Relaxed structures from a DFT study of a free-standing (011) film of 8 cation layers cut from polar orthorhombic (Pca21) HfO2; polar axis c, with 3 × (O added as a peroxide) on each face per 37 Å² cell

They can include metastable forms, forms that only their symmetry keeps from distorting, and reference structures, such as a clean host or a free molecule. Many lattices were held, and may come from another functional. Learned potentials proposed many of the starting structures, and made any amorphous part.

A film (16 Hf and 38 O atoms), relaxed in r2SCAN+rVV10:
54
Lattice="5.2247 0 0 0 7.1084 0 0 0 29.1" pbc="T T F"
O 4.108 0.814 7.019
O 1.479 2.476 7.078
O 4.271 5.156 7.446
O 4.155 1.773 8.128
O 1.498 1.487 8.175
Hf 0.095 6.907 8.274
O 1.338 5.274 8.444
Hf 0.371 3.416 8.487
O 3.907 4.543 8.738
O 4.01 6.895 9.821
Hf 2.893 1.644 9.899
O 1.361 0.124 10.11
Hf 2.491 5.429 10.119
O 1.801 3.383 10.172
O 4.6 2.72 10.262
O 3.858 5.066 11.667
O 1.245 5.348 11.81
Hf 5.106 7.013 11.804
O 3.336 1.059 11.885
Hf 0.189 3.527 11.961
O 0.789 1.579 12.38
O 4.104 3.287 13.491
O 1.52 3.585 13.629
Hf 2.849 5.199 13.583
Hf 2.512 1.712 13.7
O 4.588 6.426 13.687
O 1.915 6.878 14.076
O 3.847 1.474 15.283
O 1.234 1.8 15.446
Hf 5.119 3.382 15.396
O 3.429 4.706 15.471
Hf 0.223 7.027 15.535
O 0.847 5.059 15.86
O 1.647 7.054 17.07
Hf 2.818 1.604 17.167
O 4.231 6.811 17.176
O 4.472 2.962 17.272
Hf 2.549 5.248 17.255
O 1.871 3.315 17.684
O 3.777 5.048 18.993
O 1.154 5.34 18.963
O 3.285 1.077 19.061
Hf 0.166 3.486 19.069
Hf 4.958 6.917 19.249
O 0.711 1.533 19.281
O 3.844 3.28 20.557
Hf 2.569 5.002 20.692
Hf 2.268 1.551 20.815
O 1.315 3.444 20.821
O 1.146 6.64 20.931
O 3.718 6.889 20.966
O 3.776 2.519 21.816
O 3.808 5.861 22.015
O 1.162 0.451 22.081

A film (16 Hf and 38 O atoms), relaxed in r2SCAN+rVV10:
54
Lattice="5.2247 0 0 0 7.1084 0 0 0 29.1" pbc="T T F"
O 4.109 0.812 7.017
O 1.48 2.474 7.076
O 4.272 5.155 7.445
O 4.156 1.771 8.126
O 1.499 1.486 8.173
Hf 0.095 6.906 8.272
O 1.338 5.272 8.443
Hf 0.373 3.414 8.484
O 3.908 4.54 8.736
O 4.011 6.894 9.82
Hf 2.894 1.642 9.897
O 1.362 0.123 10.109
Hf 2.492 5.427 10.118
O 1.802 3.381 10.17
O 4.601 2.718 10.259
O 3.858 5.064 11.666
O 1.244 5.345 11.806
Hf 5.108 7.01 11.803
O 3.338 1.058 11.884
Hf 0.189 3.526 11.956
O 0.79 1.578 12.379
O 4.102 3.287 13.487
O 1.517 3.585 13.626
Hf 2.852 5.197 13.588
Hf 2.513 1.712 13.697
O 4.595 6.415 13.685
O 1.917 6.879 14.069
O 3.859 1.465 15.273
O 1.242 1.805 15.449
Hf 5.124 3.386 15.382
O 3.434 4.708 15.475
Hf 0.235 7.019 15.531
O 0.861 5.05 15.867
O 1.672 7.051 17.041
Hf 2.831 1.601 17.154
O 4.255 6.8 17.181
O 4.472 2.965 17.261
Hf 2.574 5.259 17.28
O 1.883 3.316 17.701
O 1.177 5.358 18.947
O 3.275 1.045 19.037
Hf 0.194 3.528 19.028
O 3.804 5.065 19.043
O 0.724 1.54 19.291
Hf 4.968 6.911 19.267
O 3.757 3.091 20.482
Hf 2.237 1.593 20.767
O 1.211 3.473 20.791
Hf 2.631 4.934 20.796
O 1.21 6.642 20.928
O 3.757 6.958 20.995
O 3.429 3.131 21.923
O 3.894 5.905 22.014
O 1.216 0.458 22.083

A film (16 Hf and 38 O atoms), relaxed in r2SCAN+rVV10:
54
Lattice="5.2247 0 0 0 7.1084 0 0 0 29.3" pbc="T T F"
O 4.308 0.959 7.009
O 1.612 2.531 7.241
O 3.857 5.639 7.733
O 4.224 1.769 8.232
O 1.592 1.481 8.274
Hf 0.107 6.954 8.366
O 1.206 5.234 8.526
Hf 0.431 3.358 8.642
O 3.889 4.525 8.701
Hf 2.939 1.614 10.025
O 4.121 6.903 10.009
Hf 2.564 5.402 10.127
O 1.461 0.097 10.177
O 1.85 3.364 10.261
O 4.614 2.756 10.356
O 3.869 5.054 11.748
O 1.286 5.331 11.856
Hf 5.176 6.993 11.912
O 3.397 1.086 12.007
Hf 0.213 3.539 12.064
O 0.841 1.593 12.423
O 4.139 3.294 13.601
O 1.547 3.586 13.715
Hf 2.865 5.2 13.655
Hf 2.535 1.72 13.78
O 4.605 6.411 13.778
O 1.914 6.885 14.116
O 3.854 1.473 15.386
O 1.232 1.801 15.534
Hf 5.126 3.394 15.512
O 3.438 4.717 15.558
Hf 0.24 7.009 15.622
O 0.879 5.055 15.93
O 1.706 7.037 17.101
Hf 2.791 1.635 17.216
O 4.287 6.751 17.27
O 4.431 3.026 17.392
Hf 2.574 5.234 17.36
O 1.826 3.328 17.762
O 3.272 1.019 19.064
O 1.137 5.373 19.066
Hf 0.151 3.519 19.199
O 3.752 5.054 19.165
O 0.747 1.518 19.281
Hf 4.942 6.908 19.335
O 3.998 2.756 20.641
Hf 2.221 1.557 20.752
O 1.46 3.447 20.85
Hf 2.591 5.126 20.892
O 1.094 6.707 21.062
O 3.683 7.05 21.089
O 4.082 3.901 21.565
O 1.085 0.615 22.126
O 3.585 6.218 22.291
